Relaxed surfaces of Gd2Mo3O12 (P-421m)

Miller indices refer to the conventional cell with roughly a = 7.4 Å, c = 10.7 Å. A slab's termination, or an adsorbate's site, needn't be the most stable one. Unless it was free, the lattice is the bulk crystal's, which may come from another functional.

A (201) slab (12 Gd, 18 Mo and 72 O atoms), relaxed in r2SCAN with the first 38 atoms held:
102
Lattice="7.437 0 0 0 22.5985 0 0 0 27.3723" pbc="T T F"
O 6.49 16.114 11.702
O 3.418 9.355 11.836
O 7.136 7.125 12.024
O 2.771 0.366 12.159
Gd 5.113 22.327 12.41
O 5.76 4.648 12.633
O 1.677 4.639 12.66
O 4.019 20.355 12.697
O 7.423 22.584 12.799
Mo 5.893 11.925 12.881
O 0.014 11.164 13.143
O 2.315 18.061 13.066
O 5.171 1.918 13.234
Gd 2.324 10.722 13.288
O 5.985 13.607 13.37
Mo 1.544 0.418 13.477
O 0.947 15.491 13.492
O 5.122 17.863 13.634
Mo 0 7.628 13.686
O 1.403 8.692 13.739
Mo 3.718 18.927 13.686
Mo 5.262 3.538 13.896
O 4.666 11.065 13.881
O 2.266 12.949 14.003
O 1.452 2.039 14.138
Gd 6.042 15.833 14.085
O 3.733 15.391 14.23
O 6.034 8.494 14.307
Mo 2.175 14.63 14.491
O 3.704 3.972 14.574
O 0.301 6.201 14.675
O 2.041 21.907 14.74
O 5.396 21.917 14.713
Gd 1.395 4.228 14.962
O 6.49 3.591 15.214
O 3.418 19.431 15.348
O 7.136 17.2 15.536
O 2.771 10.441 15.67
O 5.391 1.787 7.691
O 6.996 20.107 8.398
O 2.955 12.886 8.744
O 0.061 12.413 9.027
O 4.331 10.3 9.135
Gd 5.193 12.317 9.059
O 5.629 17.225 9.207
Mo 5.905 1.841 9.306
O 2.362 8.282 9.44
O 0.136 1.21 9.47
O 5.239 14.466 9.619
O 5.838 3.521 9.844
Mo 1.563 12.961 9.835
Gd 2.331 0.722 9.951
O 0.734 5.288 10.042
O 5.078 7.669 10.021
Mo 0.12 20.197 9.989
O 1.575 21.286 9.99
Mo 3.781 8.899 10.133
O 4.69 0.823 10.266
O 1.344 14.629 10.378
Mo 5.222 16.079 10.38
O 2.284 2.885 10.459
Gd 5.962 5.732 10.628
O 0.625 18.557 10.553
O 3.608 5.403 10.673
Mo 2.078 4.588 10.948
O 3.594 16.425 11.016
O 6.277 20.92 10.995
O 5.398 11.875 11.198
O 1.949 11.953 11.223
Gd 1.37 16.705 11.48
Gd 5.089 9.85 15.892
O 5.667 14.603 16.149
O 1.679 14.68 16.175
O 2.558 5.636 16.377
O 7.312 10.132 16.356
Mo 5.796 21.968 16.425
Gd 2.243 20.823 16.744
O 7.326 21.154 16.7
O 4.343 7.999 16.82
O 6.001 1.072 16.913
Mo 1.503 10.476 16.992
O 5.063 11.927 16.994
O 0.972 3.134 17.106
Mo 0.062 17.657 17.24
O 4.452 21.268 17.33
Gd 6.049 3.235 17.421
O 5.293 5.27 17.381
Mo 3.839 6.358 17.383
O 1.359 18.887 17.351
O 2.12 0.436 17.528
Mo 5.282 13.595 17.538
O 1.521 12.089 17.754
O 3.855 2.748 17.904
O 6.081 18.273 17.933
Mo 2.187 2.116 18.066
O 1.91 9.329 18.165
O 0.613 16.255 18.237
O 3.78 14.143 18.345
Gd 1.475 14.238 18.313
O 6.674 13.669 18.629
O 3.278 6.448 18.974
O 1.672 2.169 19.681

A (101) slab (8 Gd, 12 Mo and 48 O atoms), relaxed in r2SCAN with the first 24 atoms held:
68
Lattice="7.437 0 0 0 13.006 0 0 0 27.1505" pbc="T T F"
O 3.704 0.741 11.917
Mo 0 4.501 12.05
O 6.49 0.201 12.431
Gd 1.395 0.883 12.361
O 1.403 5.511 12.388
Mo 5.893 8.856 12.435
Gd 2.324 7.587 12.501
O 0.014 8.053 12.481
O 0.301 2.86 12.617
O 6.034 5.167 12.881
O 4.666 7.757 13.165
O 5.985 10.343 13.359
O 2.266 9.539 13.791
O 0.947 12.124 13.986
O 2.315 1.708 14.269
O 4.019 4.016 14.534
Gd 6.042 12.294 14.649
O 2.771 6.674 14.72
Mo 2.175 11.025 14.716
O 3.733 11.829 14.669
O 5.122 1.364 14.763
Gd 5.113 5.993 14.79
Mo 3.718 2.374 15.101
O 7.423 6.135 15.233
O 0.468 2.956 7.938
O 1.944 0.537 7.968
O 2.301 6.533 8.072
O 4.515 8.321 8.221
O 3.584 2.83 8.309
O 4.918 5.488 8.493
Mo 1.948 2.117 8.604
Gd 5.85 3.529 8.675
Gd 5.27 10.265 8.844
O 3.053 10.814 8.808
Mo 3.769 6.811 8.871
O 0.106 10.446 8.867
Mo 1.608 10.668 9.822
O 5.238 12.209 10.031
O 5.704 2.002 10.306
O 7.042 4.51 10.33
O 1.691 1.963 10.356
O 3.456 6.917 10.627
O 5.415 9.275 10.793
O 1.884 9.275 10.852
O 1.436 12.053 10.895
Mo 5.261 0.54 11.167
Mo 1.543 6.335 15.983
O 5.153 7.828 16.255
O 5.602 10.606 16.298
O 1.697 10.606 16.357
O 7.173 12.964 16.524
O 3.323 2.365 16.82
O 1.985 4.872 16.844
O 5.409 4.912 16.794
O 1.52 7.671 17.12
Mo 5.326 9.213 17.328
Mo 0.049 0.064 18.28
O 6.771 9.066 18.342
O 3.824 9.436 18.284
Gd 1.551 9.616 18.306
Gd 2.13 3.345 18.475
Mo 5.665 4.757 18.547
O 1.199 1.386 18.658
O 7.301 4.045 18.842
O 0.794 11.559 18.93
O 6.017 0.342 19.078
O 4.184 3.919 19.212
O 5.661 6.338 19.182

A (001) slab (4 Gd, 6 Mo and 24 O atoms), relaxed in r2SCAN:
34
Lattice="7.437 0 0 0 7.437 0 0 0 26.4626" pbc="T T F"
O 5.951 2.232 7.667
O 1.48 5.199 7.676
Mo 5.908 2.19 9.353
Mo 1.529 5.248 9.361
O 4.651 0.934 9.847
O 2.788 6.506 9.847
O 0.078 1.663 9.934
O 2.058 3.643 9.948
O 5.381 3.798 9.934
O 7.361 5.778 9.947
Gd 2.325 1.394 10.453
Gd 5.113 6.044 10.454
O 1.398 0.334 12.213
O 3.386 2.316 12.216
O 4.053 5.116 12.214
O 6.035 7.104 12.217
Mo 0 0.002 13.231
Mo 3.718 3.717 13.231
O 7.105 1.403 14.247
O 5.117 3.384 14.25
O 2.317 4.051 14.246
O 0.335 6.04 14.249
Gd 6.044 2.324 16.01
Gd 1.394 5.111 16.009
O 5.777 0.075 16.515
O 3.797 2.056 16.528
O 3.643 5.378 16.516
O 1.662 7.358 16.529
O 0.933 2.785 16.615
O 6.506 4.649 16.615
Mo 2.189 1.529 17.11
Mo 5.248 5.907 17.101
O 2.232 1.486 18.796
O 5.199 5.957 18.787
